Relaxed structures from a DFT study of the reaction Rh(C2H4)2(acac)* → Rh(CH3C(O)CHC(CH2)O)(C2H4)2* + H* on Rh(111) precovered with 23.5 B per nm²

They can include metastable forms and reference structures, such as a clean host or a free molecule. Learned potentials proposed many of the starting structures, and made any amorphous part.

A slab (B37Rh100), relaxed in rev-vdW-DF2 with the first 50 atoms held:
137
Lattice="13.4753 0 0 -6.7377 11.67 0 0 0 27.5" pbc="T T F"
Rh 0 1.556 6
Rh 2.695 1.556 6
Rh 5.39 1.556 6
Rh 8.085 1.556 6
Rh 10.78 1.556 6
Rh -1.347 3.89 6
Rh 1.348 3.89 6
Rh 4.043 3.89 6
Rh 6.738 3.89 6
Rh 9.433 3.89 6
Rh -2.695 6.224 6
Rh 0 6.224 6
Rh 2.695 6.224 6
Rh 5.39 6.224 6
Rh 8.085 6.224 6
Rh -4.043 8.558 6
Rh -1.347 8.558 6
Rh 1.348 8.558 6
Rh 4.043 8.558 6
Rh 6.738 8.558 6
Rh -5.39 10.892 6
Rh -2.695 10.892 6
Rh 0 10.892 6
Rh 2.695 10.892 6
Rh 5.39 10.892 6
Rh 1.348 0.778 8.2
Rh 4.043 0.778 8.2
Rh 6.738 0.778 8.2
Rh 9.433 0.778 8.2
Rh 12.128 0.778 8.2
Rh 0 3.112 8.2
Rh 2.695 3.112 8.2
Rh 5.39 3.112 8.2
Rh 8.085 3.112 8.2
Rh 10.78 3.112 8.2
Rh -1.347 5.446 8.2
Rh 1.348 5.446 8.2
Rh 4.043 5.446 8.2
Rh 6.738 5.446 8.2
Rh 9.433 5.446 8.2
Rh -2.695 7.78 8.2
Rh 0 7.78 8.2
Rh 2.695 7.78 8.2
Rh 5.39 7.78 8.2
Rh 8.085 7.78 8.2
Rh -4.043 10.114 8.2
Rh -1.347 10.114 8.2
Rh 1.348 10.114 8.2
Rh 4.043 10.114 8.2
Rh 6.738 10.114 8.2
Rh 6.752 2.347 10.347
Rh -5.381 9.335 10.333
Rh 0 9.342 10.336
Rh 6.729 11.642 10.346
Rh 2.693 0.008 10.43
Rh 5.377 0.005 10.357
Rh 8.088 0.003 10.369
Rh 10.78 0.007 10.398
Rh -1.341 2.336 10.368
Rh 1.346 2.336 10.381
Rh 4.029 2.341 10.358
Rh 9.433 2.34 10.371
Rh -0.001 4.668 10.385
Rh 2.687 4.666 10.361
Rh 5.386 4.667 10.374
Rh 8.079 4.672 10.378
Rh 10.773 4.672 10.367
Rh -1.361 7.009 10.373
Rh 1.337 7.005 10.366
Rh 4.044 6.999 10.366
Rh 6.727 6.997 10.361
Rh 9.431 6.99 10.383
Rh -2.672 9.344 10.396
Rh 2.695 9.342 10.358
Rh 5.389 9.334 10.352
Rh 0.001 1.481 12.519
Rh 5.389 1.576 12.506
Rh 4.037 3.913 12.543
Rh 8.082 1.619 12.605
Rh 10.77 1.586 12.642
Rh 9.397 3.857 12.605
Rh 0.031 6.188 12.569
Rh 8.064 6.208 12.601
Rh 2.716 6.263 12.597
Rh -4.034 8.527 12.552
Rh 3.993 8.534 12.565
Rh 6.726 8.531 12.589
Rh 1.38 8.568 12.595
Rh -5.457 10.831 12.627
Rh -0.049 10.984 12.564
Rh -1.351 3.855 12.728
Rh 6.732 3.898 12.681
Rh -1.333 8.564 12.733
Rh 5.391 10.846 12.714
Rh 5.356 6.23 12.754
Rh -2.72 6.256 12.8
Rh 2.685 10.961 12.817
Rh 1.363 3.846 12.883
Rh -2.76 10.824 12.885
Rh 2.705 1.518 12.962
B -0.153 2.93 14.014
B -0.003 9.525 13.997
B 4.327 0.667 14.115
B 10.67 4.507 14.111
B -5.26 9.138 14.145
B 2.824 4.871 14.195
B 1.358 5.675 14.215
B 6.986 0.689 14.267
B 11.913 0.662 14.324
B 9.183 5.242 14.26
B -1.338 5.322 14.286
B 5.576 7.903 14.32
B 2.914 9.401 14.275
B 1.407 0.509 14.447
B 5.821 4.886 14.446
B 4.676 9.237 14.433
B 1.109 10.767 14.366
B 8.646 0.666 14.465
B 10.242 0.707 14.529
B 4.204 2.329 14.481
B 5.676 3.235 14.493
B -1.408 7.097 14.501
B 7.37 7.727 14.531
B 0.238 7.861 14.455
B -2.608 8.164 14.458
B -3.539 9.455 14.501
B -4.505 10.777 14.528
B 4.198 10.801 14.455
B -0.103 1.354 14.743
B 1.29 2.266 14.733
B 2.666 3.138 14.726
B 4.144 4.02 14.746
B 5.672 1.554 14.768
B 7.938 6.129 14.764
B 6.281 6.457 14.754
B 1.369 9.082 14.832
B -0.036 6.243 14.861
